Relaxed surfaces of Ba2Sr3O9 (C2/m)

Miller indices refer to the conventional cell with roughly a = 7.3 Å, b = 3.7 Å, c = 17.1 Å, beta = 109.9°. A slab's termination, or an adsorbate's site, needn't be the most stable one. Unless it was free, the lattice is the bulk crystal's, which may come from another functional.

A (10-2) slab (8 Ba, 36 O and 12 Sr atoms), relaxed in r2SCAN with the first 28 atoms held:
56
Lattice="3.6406 0 0 0 18.2767 0 0 0 27.5065" pbc="T T F"
O 1.82 16.68 11.204
O 1.82 12.723 11.309
O 1.82 9.256 11.412
O 1.82 5.389 11.523
Sr 0 0.133 11.991
Ba 0 14.696 11.991
O 1.82 1.87 12.101
Sr 0 11.008 12.101
Sr 0 3.606 12.212
Ba 0 7.321 12.212
O 1.82 16.627 12.68
O 1.82 12.761 12.79
O 1.82 9.293 12.893
O 1.82 5.337 12.999
O 0 0.273 14.508
O 0 14.593 14.613
O 0 11.125 14.716
O 0 7.259 14.827
Sr 1.82 2.003 15.294
Ba 1.82 16.565 15.294
O 0 3.74 15.405
Sr 1.82 12.878 15.405
Sr 1.82 5.476 15.516
Ba 1.82 9.191 15.516
O 0 0.22 15.984
O 0 14.631 16.094
O 0 11.163 16.197
O 0 7.206 16.303
O 0 14.91 7.894
O 0 10.866 7.956
O 0 7.42 8.066
O 0 3.472 8.258
Ba 1.82 12.864 8.63
Ba 1.82 5.473 8.849
Sr 1.82 9.185 8.857
Sr 1.82 16.631 8.856
O 0 0.126 9.254
Sr 1.82 1.841 9.271
O 0 14.78 9.379
O 0 10.955 9.452
O 0 7.424 9.56
O 0 3.63 9.738
O 1.82 1.98 17.769
O 1.82 16.462 17.946
O 1.82 9.106 18.127
O 1.82 12.931 18.055
Sr 0 3.769 18.235
O 1.82 5.484 18.253
Sr 0 14.701 18.65
Ba 0 0.137 18.657
Sr 0 7.255 18.651
Ba 0 11.022 18.876
O 1.82 2.138 19.249
O 1.82 16.466 19.441
O 1.82 8.977 19.613
O 1.82 13.02 19.551
